Relaxed crystal structures

Li6OsO6 (R-3), relaxed in r2SCAN:
{"group": "R-3", "cell": {"a": 7.77, "c": 6.906}, "sites": [["Li", "18f", 0.0353, 0.2643, 0.6751], ["Os", "3a", 0, 0, 0], ["O", "18f", 0.0561, 0.2244, 0.1625]]}

Li3Ni2OsO6 (C2/m), relaxed in r2SCAN:
{"group": "C2/m", "cell": {"a": 5.142, "b": 8.891, "c": 5.069, "beta": 109.89}, "sites": [["Os", "2a", 0, 0, 0], ["Ni", "4g", 0, 0.3335, 0], ["O", "4i", 0.7568, 0, 0.2284], ["O", "8j", 0.2373, 0.1599, 0.2326], ["Li", "4h", 0, 0.1723, 0.5], ["Li", "2d", 0, 0.5, 0.5]]}

KOsO3 (Fd-3m), relaxed in r2SCAN:
{"group": "Fd-3m", "origin": 2, "cell": {"a": 10.358}, "sites": [["Os", "16c", 0, 0, 0], ["K", "16d", 0.5, 0.5, 0.5], ["O", "48f", 0.3151, 0.125, 0.125]]}

LiFe3OsO8 (Cm), relaxed in r2SCAN:
{"group": "Cm", "cell": {"a": 10.21, "b": 5.917, "c": 5.989, "beta": 124.49}, "sites": [["Li", "2a", 0, 0, 0], ["Fe", "2a", 0.3667, 0, 0.6082], ["Fe", "4b", 0.1153, 0.2496, 0.6039], ["Os", "2a", 0.3641, 0, 0.1087], ["O", "2a", 0.1268, 0, 0.846], ["O", "2a", 0.1395, 0, 0.4064], ["O", "2a", 0.5806, 0, 0.7847], ["O", "2a", 0.5934, 0, 0.3586], ["O", "4b", 0.356, 0.2249, 0.8568], ["O", "4b", 0.371, 0.2186, 0.3468]]}

Li4Os2O7 (P-1), relaxed in r2SCAN:
{"group": "P-1", "cell": {"a": 5.265, "b": 5.303, "c": 4.965, "alpha": 104.58, "beta": 101.89, "gamma": 91.08}, "sites": [["Os", "2i", 0.9185, 0.2134, 0.3397], ["Li", "2i", 0.4084, 0.9819, 0.2305], ["Li", "2i", 0.2657, 0.4046, 0.9647], ["O", "1a", 0, 0, 0], ["O", "2i", 0.9018, 0.4691, 0.6952], ["O", "2i", 0.2403, 0.0827, 0.5631], ["O", "2i", 0.5951, 0.2782, 0.1303]]}

Li4OsTaO7 (P1), relaxed in r2SCAN:
{"group": "P1", "cell": {"a": 5.304, "b": 5.3, "c": 5.025, "alpha": 104.44, "beta": 102.02, "gamma": 90.72}, "sites": [["Os", "1a", 0.9185, 0.2134, 0.3397], ["Ta", "1a", 0.0971, 0.7813, 0.6553], ["Li", "1a", 0.4182, 0.9884, 0.2297], ["Li", "1a", 0.6107, 0.0356, 0.7696], ["Li", "1a", 0.273, 0.4073, 0.9744], ["Li", "1a", 0.7489, 0.6073, 0.0317], ["O", "1a", -0.0131, -0.0141, -0.0115], ["O", "1a", 0.9066, 0.4643, 0.6945], ["O", "1a", 0.0992, 0.5249, 0.2892], ["O", "1a", 0.2461, 0.0814, 0.5514], ["O", "1a", 0.7597, 0.9189, 0.429], ["O", "1a", 0.6027, 0.2866, 0.1307], ["O", "1a", 0.4148, 0.7307, 0.8665]]}

Li4RuOsO7 (P1), relaxed in r2SCAN:
{"group": "P1", "cell": {"a": 5.25, "b": 5.268, "c": 4.962, "alpha": 104.58, "beta": 102.03, "gamma": 91.16}, "sites": [["Os", "1a", 0.9185, 0.2134, 0.3397], ["Ru", "1a", 0.085, 0.7861, 0.6604], ["Li", "1a", 0.4033, 0.9795, 0.2273], ["Li", "1a", 0.5931, 0.0168, 0.7659], ["Li", "1a", 0.2646, 0.4011, 0.9575], ["Li", "1a", 0.7407, 0.6008, 0.0384], ["O", "1a", 0.0019, 0.0016, 0.0017], ["O", "1a", 0.9016, 0.4678, 0.6929], ["O", "1a", 0.0991, 0.5304, 0.3033], ["O", "1a", 0.2402, 0.0856, 0.5618], ["O", "1a", 0.7587, 0.9191, 0.4348], ["O", "1a", 0.5962, 0.2785, 0.1296], ["O", "1a", 0.4069, 0.7224, 0.8666]]}

Li4IrOsO7 (P1), relaxed in r2SCAN:
{"group": "P1", "cell": {"a": 5.189, "b": 5.309, "c": 4.941, "alpha": 103.27, "beta": 101.58, "gamma": 92.19}, "sites": [["Os", "1a", 0.9185, 0.2134, 0.3397], ["Ir", "1a", 0.0795, 0.7769, 0.6552], ["Li", "1a", 0.3917, 0.9663, 0.2248], ["Li", "1a", 0.5964, 0.0218, 0.7666], ["Li", "1a", 0.2539, 0.3766, 0.9497], ["Li", "1a", 0.7345, 0.5936, 0.0358], ["O", "1a", 0.0144, 0.0207, 0.0026], ["O", "1a", 0.8871, 0.4583, 0.6882], ["O", "1a", 0.0981, 0.5306, 0.2987], ["O", "1a", 0.2416, 0.0932, 0.5661], ["O", "1a", 0.7607, 0.9067, 0.4313], ["O", "1a", 0.592, 0.2678, 0.1294], ["O", "1a", 0.4042, 0.7139, 0.8653]]}

Li4OsNbO7 (P1), relaxed in r2SCAN:
{"group": "P1", "cell": {"a": 5.296, "b": 5.301, "c": 5.026, "alpha": 104.48, "beta": 101.95, "gamma": 90.8}, "sites": [["Os", "1a", 0.9185, 0.2134, 0.3397], ["Nb", "1a", 0.1015, 0.7812, 0.6564], ["Li", "1a", 0.4176, 0.9907, 0.2291], ["Li", "1a", 0.6148, 0.0394, 0.7676], ["Li", "1a", 0.2718, 0.4038, 0.972], ["Li", "1a", 0.7534, 0.6097, 0.0364], ["O", "1a", 0.9897, 0.9868, 0.9888], ["O", "1a", 0.9068, 0.4636, 0.694], ["O", "1a", 0.0998, 0.525, 0.2887], ["O", "1a", 0.2466, 0.0833, 0.5511], ["O", "1a", 0.7586, 0.9196, 0.4265], ["O", "1a", 0.603, 0.2868, 0.1292], ["O", "1a", 0.417, 0.731, 0.8648]]}

Li4OsTaO7 (P1), relaxed in r2SCAN:
{"group": "P1", "cell": {"a": 5.213, "b": 5.07, "c": 5.099, "alpha": 100.91, "beta": 97.46, "gamma": 99.39}, "sites": [["Os", "1a", 0.9185, 0.2134, 0.3397], ["Ta", "1a", 0.0919, 0.7976, 0.6776], ["Li", "1a", 0.3768, 0.9254, 0.2186], ["Li", "1a", 0.6308, 0.0977, 0.7843], ["Li", "1a", 0.4876, 0.491, 0.4829], ["Li", "1a", 0.714, 0.6263, 0.0447], ["O", "1a", 0.9835, 0.9839, 1.0025], ["O", "1a", 0.8458, 0.4438, 0.6753], ["O", "1a", 0.1356, 0.5632, 0.3216], ["O", "1a", 0.2472, 0.1159, 0.5424], ["O", "1a", 0.7382, 0.8826, 0.4352], ["O", "1a", 0.6103, 0.2828, 0.1557], ["O", "1a", 0.409, 0.7455, 0.8449]]}

Li3OsO4 (C2/c), relaxed in r2SCAN:
{"group": "C2/c", "cell": {"a": 10.295, "b": 5.852, "c": 5.107, "beta": 110.94}, "sites": [["Os", "4e", 0, 0.1415, 0.25], ["Li", "4e", 0, 0.6175, 0.25], ["Li", "8f", 0.2428, 0.3786, 0.2408], ["O", "8f", 0.1148, 0.1142, 0.0099], ["O", "8f", 0.1193, 0.3619, 0.486]]}
